Relaxed point defects in GaInN2 (R3m)

Each is one defect in a periodic cell, named by the atoms that it adds and removes. Nearby atoms may have rearranged, and its site needn't be the most stable one. Unless it was free, the lattice is the bulk crystal's, which may come from another functional.

N in place of one In atom (Ga16In15N33, charge +3, atomic moments summing to 0.7 μB), loosely relaxed in r2SCAN:
64
Lattice="6.7088 -3.8733 -5.5231 0 7.7467 -5.5231 6.7088 3.8733 5.5231" pbc="T T T"
Ga 6.709 3.87 -11.024
N 6.707 3.865 -9.09
In 6.707 0.018 -8.262
In 3.372 5.793 -8.259
In 10.042 5.792 -8.258
N 6.708 0.052 -6.054
N 5.027 2.905 -6.123
N 8.39 2.905 -6.123
N 3.404 5.784 -6.052
N 6.708 5.818 -6.121
N 10.013 5.784 -6.051
Ga 6.708 1.99 -5.626
Ga 5.079 4.814 -5.617
Ga 8.338 4.814 -5.618
Ga 5.022 -0.951 -5.497
Ga 8.394 -0.95 -5.498
Ga 1.689 4.822 -5.495
Ga 11.728 4.823 -5.494
Ga 3.378 7.745 -5.496
Ga 10.04 7.745 -5.496
N 5.04 -0.882 -3.561
N 8.375 -0.881 -3.562
N 3.369 1.935 -3.599
N 10.047 1.935 -3.598
N 1.763 4.798 -3.561
N 11.652 4.798 -3.56
N 3.432 7.686 -3.56
N 6.707 7.726 -3.596
N 9.984 7.687 -3.56
N 6.708 2.504 -3.531
N 5.521 4.549 -3.527
N 7.894 4.549 -3.527
N 6.708 3.867 -3.446
In 6.708 -1.923 -2.792
In 1.697 6.76 -2.793
In 11.717 6.76 -2.792
In 1.69 0.97 -2.719
In 11.724 0.969 -2.718
In 5.051 1.069 -2.733
In 8.364 1.068 -2.732
In 3.453 3.828 -2.733
In 9.961 3.827 -2.733
In 5.114 6.701 -2.731
In 8.301 6.701 -2.731
In 6.707 9.66 -2.718
N 5.05 0.987 -0.583
N 8.367 0.987 -0.582
N 3.377 3.882 -0.585
N 10.039 3.882 -0.585
N 5.038 6.757 -0.581
N 8.379 6.755 -0.582
N 1.695 0.977 -0.54
N 11.723 0.977 -0.54
N 6.709 9.666 -0.541
N 6.708 3.876 -0.312
Ga 6.708 0.016 0.014
Ga 3.368 5.804 0.01
Ga 10.049 5.803 0.01
Ga 5.001 2.89 0.072
Ga 8.414 2.89 0.073
Ga 6.708 5.845 0.076
N 5.019 2.892 1.995
N 8.394 2.892 1.996
N 6.707 5.814 1.998

N in place of one In atom (Ga16In15N33, charge +1, atomic moments summing to 0.8 μB), loosely relaxed in r2SCAN:
64
Lattice="6.7088 -3.8733 -5.5231 0 7.7467 -5.5231 6.7088 3.8733 5.5231" pbc="T T T"
Ga 6.709 3.872 -11.023
N 6.707 3.865 -9.093
In 6.707 0.014 -8.254
In 3.371 5.794 -8.253
In 10.044 5.793 -8.252
N 5.023 2.9 -6.144
N 8.394 2.9 -6.144
N 6.708 5.824 -6.147
N 6.709 0.054 -6.049
N 3.403 5.783 -6.047
N 10.013 5.783 -6.046
Ga 6.708 2.001 -5.585
Ga 5.09 4.809 -5.588
Ga 8.326 4.809 -5.589
Ga 5.007 -0.936 -5.49
Ga 8.409 -0.936 -5.49
Ga 3.345 1.932 -5.508
Ga 10.072 1.933 -5.507
Ga 1.692 4.803 -5.488
Ga 11.724 4.804 -5.489
Ga 3.394 7.751 -5.49
Ga 10.023 7.751 -5.488
N 5.039 -0.866 -3.553
N 8.376 -0.866 -3.552
N 3.378 1.942 -3.586
N 10.036 1.942 -3.585
N 6.707 2.47 -3.581
N 5.493 4.564 -3.596
N 7.921 4.564 -3.596
N 1.773 4.788 -3.552
N 11.642 4.788 -3.553
N 3.44 7.679 -3.553
N 6.708 7.712 -3.585
N 9.974 7.68 -3.551
N 6.707 3.87 -3.422
In 6.707 -1.915 -2.794
In 1.701 6.756 -2.791
In 11.713 6.756 -2.79
In 1.694 0.971 -2.724
In 11.721 0.972 -2.723
In 5.086 1.102 -2.719
In 8.327 1.102 -2.719
In 3.502 3.843 -2.72
In 9.913 3.844 -2.72
In 5.122 6.654 -2.722
In 8.292 6.653 -2.722
In 6.707 9.653 -2.723
N 5.053 0.994 -0.567
N 8.365 0.994 -0.566
N 3.385 3.883 -0.569
N 10.032 3.882 -0.569
N 5.04 6.749 -0.568
N 8.377 6.748 -0.569
N 1.698 0.981 -0.533
N 11.72 0.981 -0.532
N 6.709 3.874 -0.505
N 6.709 9.661 -0.532
Ga 6.709 0.012 0.016
Ga 5.103 2.947 0.058
Ga 8.314 2.946 0.058
Ga 6.708 5.73 0.056
N 5.014 2.889 2.005
N 8.4 2.888 2.006
N 6.707 5.821 2.005

Ga in place of one N atom (Ga17In16N31, charge +2), loosely relaxed in r2SCAN:
64
Lattice="6.7088 -3.8733 -5.5231 0 7.7467 -5.5231 6.7088 3.8733 5.5231" pbc="T T T"
In 6.709 -0.099 -8.158
In 6.712 5.64 -8.201
In 5.031 3.121 -8.082
In 8.382 3.127 -8.082
N 3.388 5.801 -6.114
N 10.03 5.8 -6.113
N 6.71 0.017 -6.049
N 5.036 2.905 -5.986
N 8.382 2.904 -5.986
N 6.709 5.837 -6.016
Ga 1.838 4.709 -5.628
Ga 5.042 -0.945 -5.456
Ga 8.378 -0.945 -5.456
Ga 3.378 1.898 -5.461
Ga 10.04 1.898 -5.461
Ga 3.352 7.737 -5.498
Ga 6.709 7.743 -5.499
Ga 10.066 7.737 -5.498
Ga 6.709 1.935 -5.424
Ga 5.065 4.872 -5.446
Ga 8.353 4.871 -5.445
N 1.543 4.979 -3.636
N 11.872 4.975 -3.635
N 6.709 7.712 -3.582
N 3.323 7.758 -3.572
N 10.094 7.758 -3.572
N 5.097 -1.005 -3.546
N 8.323 -1.002 -3.547
N 6.707 1.934 -3.523
N 3.361 1.972 -3.545
N 10.055 1.972 -3.545
N 4.997 4.837 -3.537
N 8.419 4.837 -3.536
In 3.366 -1.899 -2.77
In 10.052 -1.899 -2.769
In 5.024 6.777 -2.757
In 8.393 6.777 -2.756
In 5.04 0.951 -2.718
In 8.376 0.952 -2.718
In 3.302 3.917 -2.734
In 6.708 3.878 -2.733
In 10.114 3.915 -2.733
N 6.709 9.48 -0.728
N 1.685 1.003 -0.601
N 5.016 0.962 -0.553
N 8.403 0.962 -0.552
N 11.732 1.004 -0.602
N 3.317 3.875 -0.567
N 6.71 3.868 -0.569
N 10.103 3.875 -0.566
N 4.992 6.705 -0.581
N 8.426 6.706 -0.58
Ga 4.87 8.58 -0.105
Ga 5.019 2.903 -0.004
Ga 8.4 2.903 -0.004
Ga 6.709 5.788 0.012
Ga 6.706 9.906 1.184
N 5.016 2.913 1.918
N 8.401 2.912 1.918
N 6.708 5.805 1.935
In 6.708 1.919 2.644
In 5.01 4.84 2.731
In 8.405 4.839 2.732
Ga 6.708 4.011 5.292

Ga in place of one N atom (Ga17In16N31, charge +4), loosely relaxed in r2SCAN:
64
Lattice="6.7088 -3.8733 -5.5231 0 7.7467 -5.5231 6.7088 3.8733 5.5231" pbc="T T T"
Ga 6.707 3.876 -11.021
N 6.705 3.866 -9.117
In 6.705 0.02 -8.259
In 5.042 2.907 -8.27
In 8.368 2.908 -8.269
In 3.367 5.794 -8.263
In 6.705 5.786 -8.269
In 10.045 5.796 -8.264
N 6.707 0.004 -6.114
N 5.029 2.909 -6.107
N 8.385 2.908 -6.107
N 3.359 5.81 -6.115
N 6.707 5.812 -6.105
N 10.054 5.811 -6.115
Ga 5.107 -0.974 -5.506
Ga 8.307 -0.975 -5.505
Ga 3.373 1.955 -5.523
Ga 6.706 1.98 -5.502
Ga 10.041 1.954 -5.523
Ga 5.066 4.821 -5.503
Ga 8.347 4.821 -5.503
Ga 1.712 4.918 -5.507
Ga 11.701 4.918 -5.507
Ga 3.312 7.684 -5.507
Ga 6.706 7.723 -5.524
Ga 10.101 7.684 -5.508
N 5.014 -0.993 -3.6
N 8.396 -0.991 -3.598
N 3.359 1.937 -3.615
N 10.053 1.936 -3.615
N 6.705 1.963 -3.562
N 1.65 4.833 -3.6
N 5.046 4.825 -3.559
N 8.364 4.823 -3.558
N 11.759 4.833 -3.6
N 6.706 7.728 -3.615
N 3.342 7.762 -3.599
N 10.067 7.762 -3.6
In 5.04 0.948 -2.812
In 8.371 0.95 -2.811
In 3.34 3.882 -2.807
In 10.07 3.881 -2.806
In 5.01 6.773 -2.806
In 8.401 6.772 -2.805
In 1.768 1.013 -2.69
In 11.645 1.012 -2.69
In 6.704 3.871 -2.67
In 6.705 9.571 -2.691
N 4.983 0.879 -0.633
N 8.43 0.881 -0.632
N 1.663 0.963 -0.583
N 11.752 0.964 -0.584
N 3.254 3.88 -0.629
N 10.159 3.881 -0.628
N 4.978 6.872 -0.628
N 8.436 6.872 -0.627
N 6.707 9.702 -0.583
Ga 4.557 2.631 -0.029
Ga 8.859 2.631 -0.024
Ga 6.707 6.401 0
Ga 6.706 3.864 0.738
N 5.154 2.973 1.792
N 8.255 2.975 1.791
N 6.706 5.637 1.778

Ga in place of one N atom (Ga17In16N31, charge -2), loosely relaxed in r2SCAN:
64
Lattice="6.7088 -3.8733 -5.5231 0 7.7467 -5.5231 6.7088 3.8733 5.5231" pbc="T T T"
Ga 6.707 3.873 -11.034
N 6.705 3.869 -9.108
In 6.705 0.016 -8.252
In 5.033 2.888 -8.274
In 8.378 2.887 -8.276
In 6.706 5.808 -8.276
In 3.412 5.778 -8.233
In 9.999 5.775 -8.234
N 6.708 -0.014 -6.112
N 5.042 2.918 -6.12
N 8.371 2.919 -6.122
N 3.334 5.817 -6.101
N 6.708 5.806 -6.119
N 10.08 5.818 -6.103
Ga 6.707 1.907 -5.565
Ga 5.003 4.862 -5.563
Ga 8.413 4.862 -5.564
Ga 5.089 -0.968 -5.488
Ga 8.325 -0.969 -5.488
Ga 3.372 1.948 -5.488
Ga 10.038 1.948 -5.487
Ga 1.697 4.884 -5.49
Ga 11.716 4.887 -5.49
Ga 3.316 7.702 -5.49
Ga 6.706 7.739 -5.49
Ga 10.097 7.702 -5.489
N 6.707 1.868 -3.685
N 4.959 4.884 -3.688
N 8.455 4.884 -3.69
N 5.046 -0.955 -3.566
N 8.366 -0.957 -3.565
N 3.362 1.945 -3.564
N 10.048 1.944 -3.564
N 1.68 4.832 -3.569
N 11.73 4.834 -3.568
N 3.337 7.73 -3.569
N 6.705 7.737 -3.566
N 10.074 7.731 -3.567
In 6.709 3.888 -3.025
In 5.052 0.999 -2.716
In 8.359 0.997 -2.716
In 3.384 3.878 -2.714
In 10.027 3.878 -2.714
In 5.031 6.755 -2.731
In 8.38 6.755 -2.732
N 4.959 0.854 -0.555
N 8.454 0.853 -0.554
N 1.661 0.967 -0.574
N 11.753 0.967 -0.572
Ga 6.707 3.835 -0.619
N 3.204 3.887 -0.553
N 10.208 3.885 -0.553
N 4.958 6.886 -0.567
N 8.451 6.884 -0.569
N 6.707 9.694 -0.572
Ga 6.703 6.022 0.03
Ga 4.824 2.803 0.086
Ga 8.587 2.803 0.082
N 4.948 2.859 2.043
N 8.463 2.859 2.04
N 6.704 5.851 1.981
In 6.706 1.944 2.752
In 5.027 4.835 2.754
In 8.383 4.835 2.753

Ga in place of one N atom (Ga17In16N31, charge +3, atomic moments summing to 0.7 μB), loosely relaxed in r2SCAN:
64
Lattice="6.7088 -3.8733 -5.5231 0 7.7467 -5.5231 6.7088 3.8733 5.5231" pbc="T T T"
Ga 6.707 2.156 -9.792
In 6.71 5.718 -8.209
In 6.709 -0.131 -8.15
In 4.948 3.061 -8.068
In 8.465 3.063 -8.067
N 3.391 5.807 -6.112
N 10.028 5.806 -6.112
N 6.71 0.012 -6.047
N 5.038 2.908 -5.991
N 8.38 2.908 -5.989
N 6.709 5.819 -6.038
Ga 1.842 4.724 -5.616
Ga 11.576 4.722 -5.615
Ga 5.033 -0.944 -5.465
Ga 8.387 -0.943 -5.464
Ga 3.365 1.9 -5.463
Ga 10.054 1.9 -5.463
Ga 3.361 7.739 -5.501
Ga 10.057 7.739 -5.502
Ga 6.709 7.755 -5.506
Ga 6.709 1.93 -5.425
Ga 5.059 4.87 -5.446
Ga 8.36 4.869 -5.445
N 5.08 -1.008 -3.555
N 8.339 -1.005 -3.555
N 3.366 1.97 -3.55
N 10.05 1.97 -3.551
N 1.548 4.957 -3.63
N 11.868 4.954 -3.629
N 6.708 7.723 -3.582
N 3.337 7.76 -3.577
N 10.078 7.76 -3.577
N 6.708 1.929 -3.528
N 5.004 4.84 -3.542
N 8.412 4.84 -3.54
In 3.355 -1.902 -2.764
In 10.061 -1.902 -2.763
In 5.035 6.774 -2.756
In 8.38 6.775 -2.756
In 5.042 0.952 -2.719
In 8.375 0.953 -2.719
In 3.323 3.905 -2.73
In 6.708 3.869 -2.733
In 10.093 3.904 -2.73
N 6.709 9.574 -0.67
N 1.689 0.998 -0.6
N 5.017 0.961 -0.557
N 8.402 0.962 -0.557
N 11.729 0.999 -0.6
N 3.324 3.877 -0.569
N 6.71 3.869 -0.57
N 10.097 3.878 -0.569
N 5.003 6.722 -0.583
N 8.416 6.723 -0.583
Ga 5.026 2.902 -0.004
Ga 8.393 2.902 -0.005
Ga 6.71 5.787 0.009
N 5.016 2.912 1.921
N 8.401 2.913 1.92
N 6.708 5.791 1.932
In 6.709 1.93 2.645
In 5.003 4.839 2.725
In 8.413 4.838 2.725
Ga 6.709 4.019 5.219

Ga in place of one N atom (Ga17In16N31, charge +1, atomic moments summing to 0.7 μB), loosely relaxed in r2SCAN:
64
Lattice="6.7088 -3.8733 -5.5231 0 7.7467 -5.5231 6.7088 3.8733 5.5231" pbc="T T T"
In 6.71 5.686 -8.274
In 6.708 -0.046 -8.203
In 5.116 3.05 -8.099
In 8.298 3.056 -8.1
N 6.71 0.045 -6.069
N 3.368 5.79 -6.111
N 6.71 5.828 -6.078
N 10.051 5.789 -6.111
N 5.03 2.906 -5.978
N 8.387 2.906 -5.979
Ga 6.709 -3.366 -5.451
Ga 5.014 -0.885 -5.468
Ga 8.405 -0.886 -5.468
Ga 3.388 1.885 -5.455
Ga 10.029 1.883 -5.456
Ga 5.06 4.867 -5.463
Ga 8.359 4.867 -5.462
Ga 3.327 7.74 -5.477
Ga 6.71 7.738 -5.504
Ga 10.092 7.739 -5.478
Ga 6.709 1.954 -5.416
N 1.551 4.975 -3.68
N 11.864 4.971 -3.681
N 5.066 -0.951 -3.551
N 8.352 -0.949 -3.552
N 5.01 4.849 -3.554
N 8.406 4.849 -3.553
N 6.708 7.719 -3.594
N 6.708 1.94 -3.507
N 3.354 1.979 -3.537
N 10.062 1.979 -3.537
N 3.275 7.742 -3.546
N 10.143 7.741 -3.546
In 3.37 -1.907 -2.764
In 10.047 -1.905 -2.764
In 1.682 0.98 -2.765
In 11.732 0.981 -2.764
In 5.017 6.787 -2.762
In 8.4 6.788 -2.761
In 6.709 9.664 -2.786
In 5.028 0.979 -2.691
In 8.388 0.98 -2.691
In 3.305 3.935 -2.749
In 6.708 3.887 -2.728
In 10.11 3.935 -2.748
N 6.71 9.023 -0.766
N 1.729 1.095 -0.599
N 11.689 1.096 -0.598
N 6.71 3.842 -0.562
N 3.339 3.882 -0.575
N 10.08 3.883 -0.573
N 4.965 6.61 -0.597
N 8.453 6.612 -0.595
N 5.009 0.954 -0.529
N 8.411 0.954 -0.529
Ga 4.867 8.476 -0.117
Ga 8.551 8.479 -0.116
Ga 5.026 2.896 0.021
Ga 8.393 2.895 0.02
Ga 6.709 5.766 0.01
Ga 6.707 9.935 0.918
N 5.029 2.915 1.95
N 8.388 2.915 1.949
N 6.707 5.824 1.934

Ga in place of one N atom (Ga17In16N31, charge -1, atomic moments summing to 0.7 μB), loosely relaxed in r2SCAN:
64
Lattice="6.7088 -3.8733 -5.5231 0 7.7467 -5.5231 6.7088 3.8733 5.5231" pbc="T T T"
Ga 6.707 3.874 -11.032
N 6.705 3.869 -9.108
In 5.034 2.902 -8.263
In 8.377 2.902 -8.263
In 6.707 5.798 -8.26
In 6.705 0.03 -8.245
In 3.386 5.787 -8.243
In 10.027 5.787 -8.244
N 6.707 -0.011 -6.102
N 5.045 2.919 -6.102
N 8.368 2.92 -6.103
N 3.345 5.814 -6.1
N 6.707 5.803 -6.099
N 10.068 5.815 -6.101
Ga 6.707 1.904 -5.553
Ga 5.096 -0.977 -5.486
Ga 8.319 -0.978 -5.487
Ga 3.373 1.95 -5.486
Ga 10.038 1.951 -5.485
Ga 1.696 4.895 -5.489
Ga 5.009 4.858 -5.544
Ga 8.405 4.858 -5.544
Ga 11.717 4.896 -5.489
Ga 3.314 7.7 -5.486
Ga 6.706 7.737 -5.488
Ga 10.099 7.701 -5.486
N 6.707 1.847 -3.657
N 5.043 -0.977 -3.565
N 8.37 -0.977 -3.566
N 3.362 1.942 -3.564
N 10.049 1.94 -3.563
N 1.675 4.849 -3.569
N 11.735 4.85 -3.569
N 4.969 4.877 -3.641
N 8.442 4.874 -3.642
N 3.339 7.735 -3.566
N 6.705 7.735 -3.566
N 10.071 7.734 -3.565
In 6.705 3.852 -3.071
In 5.035 0.967 -2.721
In 8.377 0.966 -2.718
In 3.355 3.875 -2.72
In 10.057 3.874 -2.718
In 5.027 6.774 -2.72
In 8.383 6.772 -2.722
N 4.96 0.848 -0.563
N 8.454 0.848 -0.56
N 1.662 0.962 -0.581
N 11.752 0.963 -0.579
N 3.192 3.888 -0.562
Ga 6.709 3.865 -0.589
N 10.221 3.888 -0.56
N 4.958 6.894 -0.56
N 8.453 6.892 -0.562
N 6.707 9.699 -0.585
Ga 4.781 2.786 0.022
Ga 8.63 2.787 0.025
Ga 6.705 6.064 0.047
N 4.975 2.874 1.972
N 8.435 2.872 1.976
N 6.705 5.86 1.985
In 6.704 1.942 2.747
In 5.031 4.833 2.754
In 8.381 4.834 2.752

In in place of one N atom (Ga16In17N31, charge +2), loosely relaxed in r2SCAN:
64
Lattice="6.7088 -3.8733 -5.5231 0 7.7467 -5.5231 6.7088 3.8733 5.5231" pbc="T T T"
Ga 6.707 3.88 -11.024
N 6.705 3.883 -9.112
In 5.027 2.944 -8.256
In 8.382 2.945 -8.255
In 3.352 5.813 -8.25
In 6.705 5.805 -8.264
In 10.06 5.814 -8.255
In 6.703 0.101 -8.219
N 6.708 0.027 -6.073
N 5.035 2.914 -6.096
N 8.38 2.913 -6.095
N 3.354 5.796 -6.111
N 6.707 5.795 -6.101
N 10.059 5.795 -6.113
Ga 5.126 -0.976 -5.505
Ga 8.291 -0.976 -5.505
Ga 3.362 1.965 -5.511
Ga 6.707 1.957 -5.511
Ga 10.052 1.964 -5.51
Ga 5.048 4.828 -5.501
Ga 8.365 4.827 -5.501
Ga 1.691 4.916 -5.501
Ga 11.722 4.914 -5.501
Ga 3.291 7.647 -5.494
Ga 10.123 7.646 -5.495
Ga 6.704 7.698 -5.502
N 5.011 -0.996 -3.597
N 8.397 -0.995 -3.596
N 3.356 1.936 -3.6
N 6.705 1.9 -3.602
N 10.055 1.936 -3.599
N 5.039 4.839 -3.564
N 8.367 4.836 -3.562
N 1.664 4.896 -3.59
N 11.742 4.896 -3.59
N 6.705 7.737 -3.594
N 3.362 7.771 -3.585
N 10.047 7.772 -3.586
In 5.028 0.947 -2.796
In 8.382 0.947 -2.795
In 6.701 3.813 -2.764
In 3.324 3.887 -2.809
In 10.083 3.886 -2.808
In 6.704 9.635 -2.752
In 1.688 1.029 -2.736
In 11.723 1.027 -2.737
In 5.023 6.778 -2.747
In 8.387 6.777 -2.749
N 4.955 0.797 -0.628
N 8.456 0.8 -0.626
N 1.67 0.957 -0.585
N 11.744 0.957 -0.585
N 3.237 3.872 -0.626
N 10.175 3.872 -0.625
N 4.976 6.904 -0.582
N 8.443 6.907 -0.584
N 6.706 9.719 -0.612
Ga 4.479 2.541 -0.02
Ga 8.951 2.533 -0.006
Ga 6.711 6.243 0.067
In 6.711 3.788 0.153
N 5.099 2.965 1.779
N 8.31 2.964 1.781
N 6.705 5.906 2.008

In in place of one N atom (Ga16In17N31, charge +4), loosely relaxed in r2SCAN:
64
Lattice="6.7088 -3.8733 -5.5231 0 7.7467 -5.5231 6.7088 3.8733 5.5231" pbc="T T T"
Ga 6.707 3.876 -11.021
N 6.704 3.867 -9.117
In 5.043 2.908 -8.264
In 8.365 2.909 -8.263
In 6.706 5.784 -8.264
In 6.705 0.036 -8.246
In 3.384 5.783 -8.247
In 10.028 5.785 -8.25
N 6.707 0.013 -6.113
N 5.033 2.911 -6.102
N 8.38 2.911 -6.101
N 3.364 5.806 -6.111
N 6.706 5.806 -6.102
N 10.049 5.806 -6.113
Ga 5.128 -0.974 -5.503
Ga 8.285 -0.974 -5.503
Ga 3.384 1.961 -5.506
Ga 6.706 1.973 -5.5
Ga 10.029 1.961 -5.505
Ga 5.06 4.825 -5.504
Ga 8.353 4.826 -5.505
Ga 1.72 4.934 -5.505
Ga 11.692 4.934 -5.506
Ga 3.3 7.666 -5.504
Ga 6.707 7.709 -5.51
Ga 10.113 7.665 -5.506
N 5.022 -0.994 -3.598
N 8.388 -0.993 -3.598
N 3.358 1.934 -3.602
N 6.705 1.946 -3.568
N 10.054 1.934 -3.601
N 1.652 4.841 -3.599
N 5.032 4.833 -3.567
N 8.378 4.832 -3.568
N 11.757 4.84 -3.599
N 6.706 7.731 -3.605
N 3.336 7.755 -3.596
N 10.073 7.755 -3.598
In 5.036 0.945 -2.801
In 8.374 0.946 -2.8
In 3.335 3.879 -2.799
In 10.074 3.879 -2.798
In 5.011 6.778 -2.797
In 8.4 6.777 -2.797
In 1.741 1.001 -2.714
In 11.672 0.999 -2.716
In 6.705 3.872 -2.74
In 6.706 9.6 -2.717
N 4.973 0.861 -0.623
N 8.44 0.862 -0.623
N 1.662 0.964 -0.592
N 11.752 0.964 -0.593
N 3.233 3.883 -0.621
N 10.18 3.882 -0.621
N 4.968 6.886 -0.62
N 8.446 6.887 -0.621
N 6.707 9.702 -0.593
Ga 4.431 2.559 0.029
Ga 8.985 2.558 0.035
Ga 6.707 6.535 0.05
In 6.709 3.877 0.41
N 5.096 2.94 1.81
N 8.314 2.942 1.81
N 6.707 5.714 1.798

In in place of one N atom (Ga16In17N31, charge -2), loosely relaxed in r2SCAN:
64
Lattice="6.7088 -3.8733 -5.5231 0 7.7467 -5.5231 6.7088 3.8733 5.5231" pbc="T T T"
Ga 6.706 3.873 -11.031
N 6.706 3.868 -9.105
In 5.035 2.887 -8.273
In 8.376 2.885 -8.274
In 6.704 5.805 -8.27
In 6.705 0.015 -8.246
In 3.426 5.771 -8.223
In 9.984 5.771 -8.224
N 6.707 -0.024 -6.115
N 5.045 2.921 -6.12
N 8.369 2.921 -6.121
N 3.324 5.821 -6.103
N 6.707 5.799 -6.115
N 10.09 5.821 -6.104
Ga 6.707 1.89 -5.584
Ga 4.984 4.87 -5.584
Ga 8.43 4.87 -5.585
Ga 5.106 -0.975 -5.483
Ga 8.307 -0.975 -5.483
Ga 3.385 1.953 -5.477
Ga 10.027 1.952 -5.476
Ga 1.701 4.9 -5.484
Ga 11.712 4.901 -5.484
Ga 3.302 7.691 -5.487
Ga 6.706 7.73 -5.482
Ga 10.111 7.69 -5.487
N 6.706 1.852 -3.707
N 4.93 4.9 -3.715
N 8.483 4.902 -3.717
N 5.05 -0.954 -3.56
N 8.359 -0.955 -3.56
N 3.365 1.947 -3.557
N 10.045 1.946 -3.555
N 1.68 4.831 -3.563
N 11.729 4.832 -3.563
N 3.332 7.729 -3.565
N 6.705 7.738 -3.56
N 10.078 7.73 -3.565
In 6.707 3.903 -3.185
In 5.055 1.004 -2.708
In 8.355 1.002 -2.705
In 3.39 3.877 -2.702
In 10.021 3.877 -2.701
In 5.031 6.756 -2.727
In 8.38 6.757 -2.728
In 6.708 3.83 -0.696
N 1.654 0.965 -0.571
N 11.759 0.965 -0.571
N 4.944 6.911 -0.561
N 8.467 6.908 -0.563
N 6.707 9.699 -0.568
N 4.942 0.825 -0.547
N 8.471 0.823 -0.545
N 3.167 3.888 -0.542
N 10.246 3.89 -0.54
Ga 6.703 6.126 0.04
Ga 4.74 2.757 0.113
Ga 8.675 2.754 0.112
N 6.705 5.852 1.977
N 4.934 2.851 2.06
N 8.479 2.852 2.06
In 6.708 1.947 2.753
In 5.027 4.833 2.754
In 8.386 4.834 2.753

In in place of one N atom (Ga16In17N31, charge -4), loosely relaxed in r2SCAN:
64
Lattice="6.7088 -3.8733 -5.5231 0 7.7467 -5.5231 6.7088 3.8733 5.5231" pbc="T T T"
In 6.696 3.928 -9.083
In 6.712 0.074 -8.306
In 3.442 5.755 -8.312
In 9.985 5.758 -8.312
N 6.713 0.007 -6.123
N 3.369 5.803 -6.126
N 10.056 5.803 -6.127
N 4.977 2.861 -5.923
N 8.445 2.863 -5.926
N 6.713 5.884 -5.916
Ga 5.034 -0.962 -5.519
Ga 8.39 -0.963 -5.519
Ga 3.322 1.915 -5.456
Ga 6.712 1.937 -5.49
Ga 10.099 1.915 -5.458
Ga 1.691 4.833 -5.523
Ga 5.04 4.831 -5.497
Ga 8.384 4.831 -5.496
Ga 11.732 4.833 -5.522
Ga 3.371 7.737 -5.524
Ga 10.052 7.737 -5.522
Ga 6.711 7.791 -5.456
N 4.978 -0.821 -3.614
N 8.444 -0.826 -3.613
N 3.323 1.931 -3.565
N 10.093 1.927 -3.568
N 6.711 1.956 -3.563
N 1.759 4.741 -3.616
N 11.66 4.732 -3.615
N 5.044 4.836 -3.564
N 8.376 4.837 -3.563
N 3.48 7.716 -3.621
N 9.934 7.713 -3.619
N 6.706 7.771 -3.562
In 5.012 1.049 -2.726
In 8.407 1.044 -2.725
In 3.397 3.833 -2.728
In 10.019 3.828 -2.728
In 6.71 3.877 -2.727
In 5.088 6.762 -2.73
In 8.324 6.763 -2.729
In 6.711 -1.577 -2.552
In 1.923 6.627 -2.576
In 11.484 6.614 -2.57
N 1.806 1.031 -0.694
N 11.617 1.032 -0.695
N 6.712 9.551 -0.691
N 5.049 0.985 -0.57
N 8.374 0.984 -0.569
N 3.378 3.884 -0.571
N 6.712 3.878 -0.553
N 10.045 3.884 -0.571
N 5.037 6.755 -0.573
N 8.386 6.755 -0.573
Ga 5.023 2.899 0.021
Ga 8.4 2.898 0.022
Ga 6.711 5.821 0.02
N 4.995 2.881 1.929
N 8.43 2.878 1.93
N 6.711 5.845 1.927
In 6.711 1.955 2.717
In 5.049 4.827 2.715
In 8.371 4.824 2.716
Ga 6.714 3.867 5.149

In in place of one N atom (Ga16In17N31, charge +3, atomic moments summing to 0.6 μB), loosely relaxed in r2SCAN:
64
Lattice="6.7088 -3.8733 -5.5231 0 7.7467 -5.5231 6.7088 3.8733 5.5231" pbc="T T T"
Ga 6.707 3.879 -11.021
N 6.705 3.872 -9.113
In 5.04 2.914 -8.26
In 8.37 2.914 -8.26
In 6.705 5.792 -8.263
In 6.704 0.023 -8.25
In 3.37 5.796 -8.247
In 10.042 5.796 -8.249
N 6.707 0.018 -6.101
N 5.035 2.913 -6.099
N 8.379 2.913 -6.098
N 3.362 5.803 -6.108
N 6.707 5.803 -6.099
N 10.051 5.802 -6.109
Ga 5.127 -0.972 -5.504
Ga 8.288 -0.971 -5.503
Ga 3.378 1.965 -5.51
Ga 6.707 1.965 -5.505
Ga 10.036 1.965 -5.509
Ga 5.057 4.826 -5.498
Ga 8.356 4.825 -5.498
Ga 1.708 4.927 -5.503
Ga 11.705 4.925 -5.503
Ga 3.297 7.661 -5.501
Ga 6.706 7.709 -5.509
Ga 10.116 7.66 -5.502
N 5.017 -0.993 -3.597
N 8.392 -0.992 -3.595
N 3.358 1.939 -3.602
N 6.705 1.935 -3.578
N 10.052 1.938 -3.601
N 5.041 4.833 -3.56
N 8.368 4.831 -3.56
N 1.652 4.854 -3.594
N 11.756 4.853 -3.595
N 6.705 7.736 -3.602
N 3.341 7.762 -3.593
N 10.069 7.762 -3.594
In 5.035 0.949 -2.799
In 8.375 0.949 -2.798
In 3.333 3.885 -2.801
In 10.075 3.884 -2.8
In 5.013 6.779 -2.785
In 8.398 6.778 -2.785
In 1.728 1.013 -2.715
In 11.684 1.013 -2.716
In 6.703 3.848 -2.717
In 6.705 9.615 -2.727
N 4.968 0.84 -0.626
N 8.445 0.842 -0.624
N 1.665 0.964 -0.585
N 11.749 0.964 -0.586
N 3.236 3.882 -0.621
N 10.177 3.881 -0.62
N 4.964 6.898 -0.614
N 8.452 6.9 -0.615
N 6.706 9.71 -0.598
Ga 4.458 2.559 0.006
Ga 8.963 2.556 0.013
Ga 6.709 6.396 0.004
In 6.708 3.873 0.339
N 5.097 2.953 1.799
N 8.313 2.953 1.801
N 6.707 5.753 1.851
